Relaxed structures from a DFT study of B at the Σ3 (111)[1-10] symmetric tilt grain boundary in bcc W

They can include metastable forms and reference structures, such as a clean host or a free molecule. Learned potentials proposed many of the starting structures, and made any amorphous part.

A slab (1 B and 119 W atoms), relaxed in r2SCAN with the first 20 atoms held:
120
Lattice="8.9633 0 0 4.4816 7.7624 0 0 0 39.32" pbc="T T F"
W 2.237 1.299 18.134
W 6.719 1.299 18.134
W 4.478 5.181 18.134
W 8.96 5.181 18.134
W 4.478 2.593 18.867
W 8.96 2.593 18.867
W 6.719 6.474 18.867
W 11.2 6.474 18.867
W 4.478 0.006 20.116
W 8.959 0.006 20.116
W 6.719 3.887 20.116
W 11.2 3.887 20.116
W 4.478 2.593 21.348
W 8.96 2.593 21.348
W 6.719 6.474 21.348
W 11.2 6.474 21.348
W 2.237 1.299 22.105
W 6.719 1.299 22.105
W 4.478 5.181 22.105
W 8.96 5.181 22.105
W 4.476 0.004 6.483
W 2.244 3.876 6.484
W 6.708 3.876 6.484
B 8.955 0.007 6.988
W 2.196 1.27 7.198
W 6.756 1.27 7.198
W 4.476 5.223 7.198
W 8.958 5.173 7.198
W 8.958 2.545 7.915
W 6.681 6.49 7.919
W 11.235 6.49 7.918
W 4.476 2.586 7.963
W 6.722 3.885 8.957
W 11.194 3.885 8.957
W 8.958 7.756 8.956
W 8.958 0.001 9.12
W 2.239 1.297 9.843
W 6.714 1.297 9.843
W 4.476 5.173 9.842
W 8.958 5.176 9.826
W 4.476 2.59 10.778
W 8.958 2.599 10.798
W 6.726 6.467 10.799
W 11.19 6.467 10.799
W 4.477 0.006 11.706
W 8.958 0.003 11.728
W 6.716 3.884 11.707
W 11.201 3.884 11.707
W 2.24 1.299 12.637
W 6.714 1.299 12.637
W 4.477 5.173 12.636
W 8.959 5.177 12.632
W 4.477 2.591 13.528
W 8.959 2.589 13.527
W 6.716 6.474 13.527
W 11.201 6.474 13.527
W 4.477 0.002 14.457
W 8.959 0.003 14.468
W 6.719 3.885 14.459
W 11.199 3.885 14.459
W 2.237 1.298 15.366
W 6.717 1.298 15.366
W 4.478 5.178 15.365
W 8.959 5.179 15.362
W 4.478 2.592 16.256
W 8.959 2.594 16.261
W 6.72 6.473 16.26
W 11.199 6.473 16.26
W 4.478 0.005 17.217
W 8.959 0.005 17.217
W 6.719 3.887 17.217
W 11.2 3.887 17.217
W 4.478 0.006 23.009
W 8.96 0.006 23.01
W 6.719 3.887 23.009
W 11.201 3.887 23.009
W 4.478 2.593 23.971
W 8.96 2.593 23.97
W 6.719 6.474 23.971
W 11.201 6.474 23.971
W 2.237 1.299 24.852
W 6.719 1.299 24.852
W 4.478 5.18 24.852
W 8.96 5.18 24.851
W 4.478 0.004 25.767
W 8.96 0.004 25.767
W 6.719 3.886 25.767
W 11.201 3.886 25.767
W 4.479 2.592 26.68
W 8.96 2.592 26.68
W 6.719 6.473 26.68
W 11.201 6.473 26.68
W 2.238 1.3 27.598
W 6.719 1.3 27.598
W 4.479 5.181 27.598
W 8.96 5.181 27.598
W 4.479 0.006 28.522
W 8.96 0.006 28.522
W 6.72 3.887 28.522
W 11.201 3.887 28.522
W 4.479 2.592 29.453
W 8.96 2.592 29.453
W 6.72 6.474 29.453
W 11.201 6.474 29.453
W 2.238 1.298 30.334
W 6.72 1.298 30.334
W 4.479 5.179 30.334
W 8.96 5.179 30.334
W 4.479 0.004 31.383
W 8.961 0.004 31.383
W 6.72 3.885 31.383
W 11.201 3.885 31.383
W 4.479 2.591 32.097
W 8.961 2.591 32.097
W 6.72 6.472 32.097
W 11.201 6.472 32.097
W 2.238 1.297 32.825
W 6.72 1.297 32.825
W 4.479 5.178 32.825
W 8.961 5.178 32.825

A slab (1 B and 120 W atoms), relaxed in r2SCAN with the first 20 atoms held:
121
Lattice="8.9633 0 0 4.4816 7.7624 0 0 0 39.32" pbc="T T F"
W 2.237 1.299 18.134
W 6.719 1.299 18.134
W 4.478 5.181 18.134
W 8.96 5.181 18.134
W 4.478 2.593 18.867
W 8.96 2.593 18.867
W 6.719 6.474 18.867
W 11.2 6.474 18.867
W 4.478 0.006 20.116
W 8.959 0.006 20.116
W 6.719 3.887 20.116
W 11.2 3.887 20.116
W 4.478 2.593 21.348
W 8.96 2.593 21.348
W 6.719 6.474 21.348
W 11.2 6.474 21.348
W 2.237 1.299 22.105
W 6.719 1.299 22.105
W 4.478 5.181 22.105
W 8.96 5.181 22.105
W 6.72 3.879 6.489
W 11.201 3.879 6.489
W 8.961 7.76 6.489
W 13.442 7.76 6.489
W 2.238 1.293 7.211
W 6.72 1.293 7.211
W 4.479 5.174 7.211
W 8.96 5.174 7.211
W 4.479 2.586 7.912
W 8.96 2.586 7.912
W 6.72 6.468 7.912
W 11.201 6.468 7.912
W 4.479 0 8.976
W 8.96 0 8.976
W 6.72 3.881 8.976
W 11.201 3.881 8.976
W 2.238 1.295 9.852
W 6.72 1.295 9.852
W 4.479 5.176 9.852
W 8.96 5.176 9.852
W 4.479 2.591 10.795
W 8.96 2.591 10.795
W 6.719 6.472 10.795
W 11.201 6.472 10.795
W 4.479 0.004 11.71
W 8.96 0.004 11.71
W 6.719 3.885 11.711
W 11.201 3.885 11.71
W 2.238 1.296 12.637
W 6.719 1.296 12.637
W 4.479 5.177 12.637
W 8.96 5.177 12.637
W 4.478 2.591 13.528
W 8.96 2.591 13.528
W 6.719 6.472 13.528
W 11.201 6.472 13.528
W 4.478 0.003 14.46
W 8.96 0.003 14.46
W 6.719 3.885 14.46
W 11.201 3.885 14.46
W 2.237 1.298 15.364
W 6.719 1.298 15.364
W 4.478 5.179 15.364
W 8.96 5.179 15.364
W 4.478 2.592 16.259
W 8.96 2.592 16.259
W 6.719 6.473 16.259
W 11.201 6.473 16.259
W 4.478 0.005 17.217
W 8.96 0.005 17.217
W 6.719 3.887 17.217
W 11.2 3.887 17.217
W 4.479 0.005 23.011
W 8.959 0.005 23.01
W 6.719 3.887 23.006
W 11.2 3.887 23.01
W 4.475 2.591 23.968
W 8.96 2.591 23.968
W 6.718 6.475 23.968
W 11.2 6.474 23.97
W 2.236 1.298 24.857
W 6.719 1.299 24.854
W 4.478 5.179 24.854
W 8.959 5.179 24.853
W 4.479 0.003 25.767
W 8.958 0.003 25.767
W 6.716 3.884 25.756
W 11.2 3.887 25.767
W 4.473 2.589 26.688
W 8.961 2.59 26.687
W 6.718 6.475 26.686
W 11.199 6.472 26.686
W 2.235 1.298 27.6
W 6.717 1.299 27.6
W 4.476 5.178 27.6
W 8.96 5.181 27.596
W 4.478 0.007 28.532
W 8.952 0.001 28.527
W 6.718 3.886 28.494
W 11.201 3.887 28.532
W 4.464 2.584 29.442
W 8.968 2.583 29.444
W 6.715 6.486 29.444
W 11.201 6.475 29.462
W 8.973 5.187 30.342
W 2.218 1.286 30.364
W 6.71 1.3 30.352
W 4.475 5.17 30.351
W 6.726 3.89 31.198
W 11.186 3.894 31.379
W 8.961 7.746 31.381
W 13.434 7.761 31.385
W 4.427 2.56 32.123
W 8.939 2.601 32.119
W 6.717 6.449 32.12
W 11.202 6.473 32.13
W 8.968 5.183 32.844
W 2.186 1.267 32.87
W 6.709 1.365 32.899
W 4.531 5.137 32.899
B 6.166 3.564 33.276

A slab (1 B and 120 W atoms), relaxed in r2SCAN with the first 20 atoms held:
121
Lattice="8.9633 0 0 4.4816 7.7624 0 0 0 39.32" pbc="T T F"
W 2.237 1.299 18.134
W 6.719 1.299 18.134
W 4.478 5.181 18.134
W 8.96 5.181 18.134
W 4.478 2.593 18.867
W 8.96 2.593 18.867
W 6.719 6.474 18.867
W 11.2 6.474 18.867
W 4.478 0.006 20.116
W 8.959 0.006 20.116
W 6.719 3.887 20.116
W 11.2 3.887 20.116
W 4.478 2.593 21.348
W 8.96 2.593 21.348
W 6.719 6.474 21.348
W 11.2 6.474 21.348
W 2.237 1.299 22.105
W 6.719 1.299 22.105
W 4.478 5.181 22.105
W 8.96 5.181 22.105
W 4.479 0 6.488
W 8.961 0 6.488
W 6.72 3.881 6.488
W 11.201 3.881 6.488
W 2.238 1.295 7.21
W 6.72 1.295 7.21
W 4.479 5.176 7.21
W 8.961 5.176 7.21
W 4.479 2.589 7.911
W 8.961 2.589 7.911
W 6.72 6.47 7.911
W 11.201 6.47 7.911
W 4.479 0.002 8.976
W 8.961 0.002 8.976
W 6.72 3.884 8.976
W 11.201 3.884 8.976
W 2.238 1.297 9.851
W 6.72 1.297 9.851
W 4.479 5.178 9.851
W 8.96 5.178 9.851
W 4.479 2.592 10.794
W 8.96 2.592 10.794
W 6.72 6.474 10.794
W 11.201 6.474 10.794
W 4.479 0.006 11.71
W 8.96 0.006 11.71
W 6.72 3.887 11.71
W 11.201 3.887 11.71
W 2.238 1.298 12.636
W 6.72 1.298 12.637
W 4.479 5.179 12.636
W 8.96 5.179 12.637
W 4.479 2.592 13.528
W 8.96 2.592 13.528
W 6.72 6.474 13.528
W 11.201 6.474 13.528
W 4.479 0.004 14.459
W 8.96 0.004 14.459
W 6.719 3.886 14.459
W 11.201 3.885 14.459
W 2.238 1.299 15.364
W 6.719 1.299 15.364
W 4.478 5.18 15.364
W 8.96 5.18 15.364
W 4.478 2.593 16.259
W 8.96 2.593 16.259
W 6.719 6.474 16.259
W 11.201 6.474 16.259
W 4.478 0.006 17.217
W 8.96 0.006 17.217
W 6.719 3.887 17.217
W 11.201 3.887 17.217
W 4.478 0.006 23.01
W 8.96 0.005 23.007
W 6.718 3.886 23.011
W 11.201 3.886 23.01
W 4.478 2.592 23.97
W 8.96 2.594 23.968
W 6.721 6.472 23.968
W 11.199 6.472 23.969
W 2.236 1.298 24.854
W 6.719 1.298 24.853
W 4.478 5.18 24.855
W 8.96 5.179 24.857
W 4.478 0.006 25.767
W 8.961 0.003 25.757
W 6.718 3.884 25.767
W 11.202 3.884 25.767
W 4.478 2.591 26.686
W 8.96 2.594 26.687
W 6.723 6.471 26.688
W 11.198 6.471 26.687
W 2.238 1.297 27.601
W 6.718 1.299 27.596
W 4.479 5.18 27.6
W 8.961 5.179 27.6
W 4.476 0.005 28.532
W 8.959 0.005 28.496
W 2.244 3.882 28.527
W 6.718 3.888 28.533
W 8.962 2.604 29.445
W 6.731 6.465 29.443
W 11.191 6.465 29.445
W 4.476 2.594 29.462
W 6.705 1.305 30.343
W 2.239 1.288 30.352
W 4.486 5.182 30.353
W 8.978 5.167 30.365
W 8.951 0.009 31.201
W 4.492 0.012 31.379
W 2.244 3.88 31.385
W 6.717 3.865 31.382
W 4.476 2.592 32.13
W 8.961 2.568 32.121
W 6.771 6.441 32.123
W 11.219 6.482 32.12
W 6.709 1.302 32.844
W 2.185 1.256 32.899
W 9.01 5.148 32.872
W 4.486 5.245 32.899
B 5.034 7.444 33.279

A slab (1 B and 120 W atoms), relaxed in r2SCAN with the first 20 atoms held:
121
Lattice="8.9633 0 0 4.4816 7.7624 0 0 0 39.32" pbc="T T F"
W 2.237 1.299 18.134
W 6.719 1.299 18.134
W 4.478 5.181 18.134
W 8.96 5.181 18.134
W 4.478 2.593 18.867
W 8.96 2.593 18.867
W 6.719 6.474 18.867
W 11.2 6.474 18.867
W 4.478 0.006 20.116
W 8.959 0.006 20.116
W 6.719 3.887 20.116
W 11.2 3.887 20.116
W 4.478 2.593 21.348
W 8.96 2.593 21.348
W 6.719 6.474 21.348
W 11.2 6.474 21.348
W 2.237 1.299 22.105
W 6.719 1.299 22.105
W 4.478 5.181 22.105
W 8.96 5.181 22.105
B 4.973 2.302 6.056
W 4.48 0.065 6.422
W 6.663 3.846 6.421
W 4.514 7.74 6.447
W 11.19 3.885 6.471
W 2.254 1.307 7.191
W 6.75 1.275 7.189
W 4.475 5.152 7.19
W 8.951 5.179 7.18
W 8.969 2.598 7.917
W 6.719 6.467 7.913
W 11.195 6.453 7.915
W 4.467 2.594 8.133
W 4.49 7.756 8.948
W 4.48 0.004 8.964
W 6.717 3.878 8.964
W 11.182 3.893 8.971
W 8.953 5.18 9.846
W 2.222 1.289 9.867
W 6.729 1.289 9.868
W 4.476 5.193 9.868
W 4.471 2.594 10.828
W 8.955 2.594 10.787
W 6.722 6.47 10.791
W 11.195 6.475 10.787
W 4.476 0.006 11.713
W 8.957 0.005 11.712
W 6.716 3.886 11.712
W 11.194 3.888 11.716
W 2.232 1.297 12.634
W 6.719 1.296 12.632
W 4.475 5.182 12.634
W 8.957 5.179 12.635
W 4.477 2.592 13.542
W 8.956 2.594 13.532
W 6.718 6.473 13.531
W 11.197 6.473 13.532
W 4.476 0.005 14.46
W 8.958 0.004 14.459
W 6.716 3.885 14.461
W 11.198 3.885 14.462
W 2.235 1.297 15.37
W 6.719 1.298 15.372
W 4.477 5.181 15.371
W 8.958 5.18 15.367
W 4.477 2.592 16.261
W 8.959 2.593 16.259
W 6.718 6.474 16.259
W 11.198 6.473 16.258
W 4.477 0.005 17.22
W 8.959 0.006 17.221
W 6.719 3.887 17.22
W 11.2 3.887 17.219
W 4.478 0.006 23.009
W 8.96 0.006 23.008
W 6.719 3.887 23.009
W 11.2 3.887 23.009
W 4.478 2.593 23.97
W 8.96 2.593 23.971
W 6.719 6.474 23.971
W 11.2 6.474 23.971
W 2.237 1.299 24.851
W 6.719 1.299 24.851
W 4.478 5.18 24.851
W 8.96 5.18 24.851
W 4.478 0.005 25.767
W 8.96 0.005 25.767
W 6.719 3.886 25.767
W 11.201 3.886 25.767
W 4.478 2.592 26.68
W 8.96 2.592 26.68
W 6.719 6.474 26.68
W 11.2 6.474 26.68
W 2.237 1.3 27.597
W 6.719 1.3 27.597
W 4.478 5.181 27.597
W 8.96 5.181 27.597
W 4.478 0.006 28.521
W 8.96 0.006 28.521
W 6.719 3.887 28.521
W 11.201 3.887 28.521
W 4.478 2.593 29.453
W 8.96 2.593 29.453
W 6.719 6.474 29.453
W 11.2 6.474 29.453
W 2.237 1.298 30.334
W 6.719 1.298 30.333
W 4.478 5.179 30.333
W 8.96 5.179 30.334
W 4.478 0.004 31.382
W 8.96 0.004 31.382
W 6.719 3.885 31.382
W 11.201 3.885 31.382
W 4.478 2.591 32.096
W 8.96 2.591 32.096
W 6.719 6.472 32.096
W 11.201 6.472 32.096
W 2.237 1.297 32.824
W 6.719 1.297 32.824
W 4.478 5.178 32.824
W 8.96 5.178 32.824

A slab (120 W atoms), relaxed in r2SCAN with the first 20 atoms held:
120
Lattice="8.9633 0 0 4.4816 7.7624 0 0 0 39.32" pbc="T T F"
W 2.237 1.299 18.134
W 6.719 1.299 18.134
W 4.478 5.181 18.134
W 8.96 5.181 18.134
W 4.478 2.593 18.867
W 8.96 2.593 18.867
W 6.719 6.474 18.867
W 11.2 6.474 18.867
W 4.478 0.006 20.116
W 8.959 0.006 20.116
W 6.719 3.887 20.116
W 11.2 3.887 20.116
W 4.478 2.593 21.348
W 8.96 2.593 21.348
W 6.719 6.474 21.348
W 11.2 6.474 21.348
W 2.237 1.299 22.105
W 6.719 1.299 22.105
W 4.478 5.181 22.105
W 8.96 5.181 22.105
W 6.719 3.88 6.488
W 11.201 3.88 6.488
W 8.96 7.761 6.488
W 13.442 7.761 6.488
W 2.238 1.294 7.211
W 6.719 1.294 7.211
W 4.478 5.175 7.211
W 8.96 5.175 7.211
W 4.478 2.587 7.911
W 8.96 2.587 7.911
W 6.719 6.469 7.911
W 11.201 6.469 7.911
W 4.478 0.001 8.976
W 8.96 0.001 8.976
W 6.719 3.882 8.976
W 11.201 3.882 8.976
W 2.237 1.296 9.852
W 6.719 1.296 9.852
W 4.478 5.177 9.852
W 8.96 5.177 9.852
W 4.478 2.591 10.795
W 8.96 2.591 10.795
W 6.719 6.473 10.795
W 11.201 6.473 10.795
W 4.478 0.005 11.71
W 8.96 0.005 11.71
W 6.719 3.886 11.71
W 11.201 3.886 11.71
W 2.237 1.297 12.637
W 6.719 1.297 12.637
W 4.478 5.178 12.637
W 8.96 5.178 12.637
W 4.478 2.592 13.528
W 8.96 2.592 13.528
W 6.719 6.473 13.528
W 11.201 6.473 13.528
W 4.478 0.004 14.459
W 8.96 0.004 14.459
W 6.719 3.885 14.459
W 11.201 3.885 14.459
W 2.237 1.298 15.364
W 6.719 1.298 15.364
W 4.478 5.18 15.364
W 8.96 5.18 15.364
W 4.478 2.592 16.259
W 8.96 2.592 16.259
W 6.719 6.474 16.259
W 11.201 6.474 16.259
W 4.478 0.006 17.217
W 8.96 0.005 17.217
W 6.719 3.887 17.217
W 11.201 3.887 17.217
W 4.478 0.006 23.009
W 8.959 0.006 23.009
W 6.719 3.887 23.009
W 11.2 3.887 23.009
W 4.478 2.593 23.97
W 8.959 2.593 23.97
W 6.718 6.474 23.971
W 11.2 6.474 23.971
W 2.237 1.299 24.851
W 6.718 1.299 24.851
W 4.477 5.18 24.851
W 8.959 5.18 24.851
W 4.477 0.004 25.766
W 8.959 0.004 25.766
W 6.718 3.885 25.766
W 11.2 3.885 25.766
W 4.477 2.592 26.679
W 8.959 2.592 26.679
W 6.718 6.473 26.679
W 11.2 6.473 26.679
W 2.236 1.299 27.597
W 6.718 1.299 27.597
W 4.477 5.18 27.597
W 8.959 5.18 27.597
W 4.477 0.005 28.521
W 8.958 0.005 28.521
W 6.718 3.886 28.521
W 11.199 3.886 28.521
W 4.477 2.592 29.453
W 8.958 2.592 29.452
W 6.718 6.473 29.452
W 11.199 6.473 29.453
W 2.236 1.297 30.334
W 6.717 1.297 30.333
W 4.476 5.178 30.333
W 8.958 5.178 30.333
W 4.476 0.003 31.383
W 8.958 0.003 31.383
W 6.717 3.884 31.382
W 11.199 3.884 31.383
W 4.477 2.591 32.096
W 8.957 2.59 32.096
W 6.717 6.471 32.096
W 11.198 6.471 32.096
W 2.236 1.296 32.824
W 6.717 1.296 32.824
W 4.477 5.177 32.824
W 8.958 5.177 32.824
